Relaxed structures: R-3m RbLuS2(0001) on P63/mmc MoTe2(0001)

6 cells of RbLuS2(0001) on 8 of MoTe2(0001), with [1-100] along [11-20]; the film is strained by +3.7% and +3.7% in the plane and −2.0% along its normal. The learned potential PET-MAD placed the film on the substrate, for up to three pairs of terminations. DFT then relaxed up to 6 Å on each side of the interface, with the rest of the substrate held and the rest of the film rigid, and the same atoms of each slab alone.

The interface (18 Lu, 32 Mo, 18 Rb, 36 S and 64 Te atoms), relaxed in r2SCAN+rVV10:
168
Lattice="7.0916 0 0 0 12.2831 0 0 0 64" pbc="T T F"
Te 1.768 1.024 7.042
Te 5.314 1.024 7.042
Te 3.541 4.094 7.042
Te 7.087 4.094 7.042
Te 1.768 7.165 7.042
Te 5.314 7.165 7.042
Te 3.541 10.236 7.042
Te 7.087 10.236 7.042
Mo 3.539 2.048 8.832
Mo 7.085 2.048 8.832
Mo 1.766 5.119 8.832
Mo 5.312 5.119 8.832
Mo 3.539 8.19 8.832
Mo 7.085 8.19 8.832
Mo 1.766 11.26 8.832
Mo 5.312 11.26 8.832
Te 1.767 1.024 10.625
Te 5.313 1.024 10.625
Te 3.54 4.094 10.625
Te 7.086 4.094 10.625
Te 1.767 7.165 10.625
Te 5.313 7.165 10.625
Te 3.54 10.236 10.625
Te 7.086 10.236 10.625
Te 0 2.047 14.103
Te 3.546 2.047 14.103
Te 1.773 5.118 14.103
Te 5.319 5.118 14.103
Te 0 8.189 14.103
Te 3.546 8.189 14.103
Te 1.773 11.259 14.103
Te 5.319 11.259 14.103
Mo 1.773 1.024 15.899
Mo 5.319 1.024 15.899
Mo 0 4.094 15.899
Mo 3.546 4.094 15.899
Mo 1.773 7.165 15.899
Mo 5.319 7.165 15.899
Mo 0 10.236 15.899
Mo 3.546 10.236 15.899
Te 0 2.047 17.694
Te 3.546 2.047 17.694
Te 1.773 5.118 17.694
Te 5.319 5.118 17.694
Te 0 8.189 17.694
Te 3.546 8.189 17.694
Te 1.773 11.259 17.694
Te 5.319 11.259 17.694
Te 1.773 1.024 21.223
Te 5.319 1.024 21.223
Te 0 4.094 21.223
Te 3.546 4.094 21.223
Te 1.773 7.165 21.223
Te 5.319 7.165 21.223
Te 0 10.236 21.223
Te 3.546 10.236 21.223
Mo 0 2.047 23.018
Mo 3.546 2.047 23.018
Mo 1.773 5.118 23.018
Mo 5.319 5.118 23.018
Mo 0 8.189 23.018
Mo 3.546 8.189 23.018
Mo 1.773 11.259 23.018
Mo 5.319 11.259 23.018
Te 1.773 1.024 24.814
Te 5.319 1.024 24.814
Te 0 4.094 24.814
Te 3.546 4.094 24.814
Te 1.773 7.165 24.814
Te 5.319 7.165 24.814
Te 0 10.236 24.814
Te 3.546 10.236 24.814
Te 3.543 2.049 28.3
Te 0.001 2.051 28.313
Te 1.774 5.118 28.286
Te 5.31 5.12 28.297
Te 0.008 8.199 28.293
Te 3.544 8.205 28.278
Te 1.776 11.276 28.295
Te 5.312 11.271 28.305
Mo 1.783 1.026 30.107
Mo 5.308 1.036 30.104
Mo 0.006 4.114 30.091
Mo 3.53 4.092 30.095
Mo 1.795 7.161 30.081
Mo 5.304 7.183 30.074
Mo 3.534 10.236 30.096
Mo 0.009 10.256 30.086
Te 0.012 8.188 31.835
Te 0.001 2.065 31.877
Te 3.545 2.058 31.905
Te 1.773 5.13 31.89
Te 5.305 5.139 31.855
Te 3.548 8.193 31.888
Te 1.771 11.264 31.897
Te 5.315 11.255 31.873
Rb 6.381 0.373 35.322
Rb 6.454 4.445 35.325
Rb 6.296 8.581 35.366
S 4.036 0.368 37.429
S 0.475 2.411 37.415
S 4.044 4.466 37.415
S 0.463 6.519 37.409
S 0.46 10.609 37.416
S 4.017 8.563 37.457
Lu 1.694 4.466 38.75
Lu 1.688 0.369 38.755
Lu 5.185 2.419 38.789
Lu 5.181 6.506 38.794
Lu 1.674 8.561 38.76
Lu 5.179 10.613 38.805
S 6.4 0.374 40.177
S 2.833 2.421 40.169
S 6.404 4.464 40.17
S 2.826 6.507 40.173
S 6.396 8.558 40.179
S 2.824 10.61 40.179
Rb 4.022 0.371 42.483
Rb 0.476 2.418 42.483
Rb 4.022 4.465 42.483
Rb 0.476 6.513 42.483
Rb 4.022 8.56 42.483
Rb 0.476 10.607 42.483
S 1.658 0.371 44.825
S 5.204 2.418 44.825
S 1.658 4.465 44.825
S 5.204 6.513 44.825
S 1.658 8.56 44.825
S 5.204 10.607 44.825
Lu 6.386 0.371 46.206
Lu 2.841 2.418 46.206
Lu 6.386 4.465 46.206
Lu 2.841 6.513 46.206
Lu 6.386 8.56 46.206
Lu 2.841 10.607 46.206
S 4.021 0.371 47.587
S 0.476 2.418 47.587
S 4.021 4.465 47.587
S 0.476 6.512 47.587
S 4.021 8.559 47.587
S 0.476 10.607 47.587
Rb 1.658 0.371 49.928
Rb 5.204 2.418 49.928
Rb 1.658 4.465 49.928
Rb 5.204 6.513 49.928
Rb 1.658 8.56 49.928
Rb 5.204 10.607 49.928
S 6.372 0.37 52.207
S 2.852 2.417 52.206
S 6.372 4.464 52.207
S 2.852 6.511 52.206
S 6.372 8.559 52.207
S 2.852 10.605 52.206
Lu 3.995 0.365 53.629
Lu 0.498 2.415 53.587
Lu 3.995 4.459 53.629
Lu 0.498 6.51 53.587
Lu 3.995 8.553 53.629
Lu 0.498 10.604 53.587
S 1.651 0.369 54.992
S 5.212 2.416 55.01
S 1.651 4.464 54.992
S 5.212 6.51 55.01
S 1.651 8.558 54.992
S 5.212 10.604 55.01
Rb 6.406 0.368 57.031
Rb 6.406 4.462 57.031
Rb 6.406 8.557 57.031

The strained slab of R-3m RbLuS2(0001) alone (18 Lu, 18 Rb and 36 S atoms), relaxed in r2SCAN+rVV10:
72
Lattice="7.0916 0 0 0 12.2831 0 0 0 35.84" pbc="T T F"
Rb 6.368 0.372 7.117
Rb 6.368 4.466 7.117
Rb 6.368 8.561 7.117
S 4.031 0.373 9.121
S 0.474 2.42 9.098
S 4.031 4.467 9.121
S 0.474 6.514 9.098
S 4.031 8.562 9.121
S 0.474 10.608 9.098
Lu 1.693 0.372 10.473
Lu 5.181 2.42 10.512
Lu 1.693 4.467 10.473
Lu 5.181 6.514 10.512
Lu 1.693 8.561 10.473
Lu 5.181 10.609 10.512
S 6.406 0.373 11.874
S 2.83 2.42 11.877
S 6.406 4.467 11.874
S 2.83 6.514 11.877
S 6.406 8.562 11.874
S 2.83 10.609 11.877
Rb 4.028 0.373 14.199
Rb 0.482 2.42 14.199
Rb 4.028 4.467 14.199
Rb 0.482 6.514 14.199
Rb 4.028 8.562 14.199
Rb 0.482 10.609 14.199
S 1.664 0.373 16.541
S 5.21 2.42 16.541
S 1.664 4.467 16.541
S 5.21 6.514 16.541
S 1.664 8.562 16.541
S 5.21 10.609 16.541
Lu 6.392 0.373 17.922
Lu 2.847 2.42 17.922
Lu 6.392 4.467 17.922
Lu 2.847 6.514 17.922
Lu 6.392 8.562 17.922
Lu 2.847 10.609 17.922
S 4.028 0.372 19.303
S 0.482 2.42 19.303
S 4.028 4.467 19.303
S 0.482 6.514 19.303
S 4.028 8.561 19.303
S 0.482 10.608 19.303
Rb 1.664 0.373 21.645
Rb 5.21 2.42 21.645
Rb 1.664 4.467 21.645
Rb 5.21 6.514 21.645
Rb 1.664 8.562 21.645
Rb 5.21 10.609 21.645
S 6.378 0.371 23.924
S 2.858 2.418 23.923
S 6.378 4.466 23.924
S 2.858 6.513 23.923
S 6.378 8.56 23.924
S 2.858 10.607 23.923
Lu 4.001 0.366 25.346
Lu 0.504 2.417 25.303
Lu 4.001 4.461 25.346
Lu 0.504 6.511 25.303
Lu 4.001 8.555 25.346
Lu 0.504 10.606 25.303
S 1.657 0.371 26.709
S 5.218 2.417 26.726
S 1.657 4.466 26.709
S 5.218 6.511 26.726
S 1.657 8.56 26.709
S 5.218 10.606 26.726
Rb 6.412 0.369 28.747
Rb 6.412 4.464 28.747
Rb 6.412 8.558 28.747
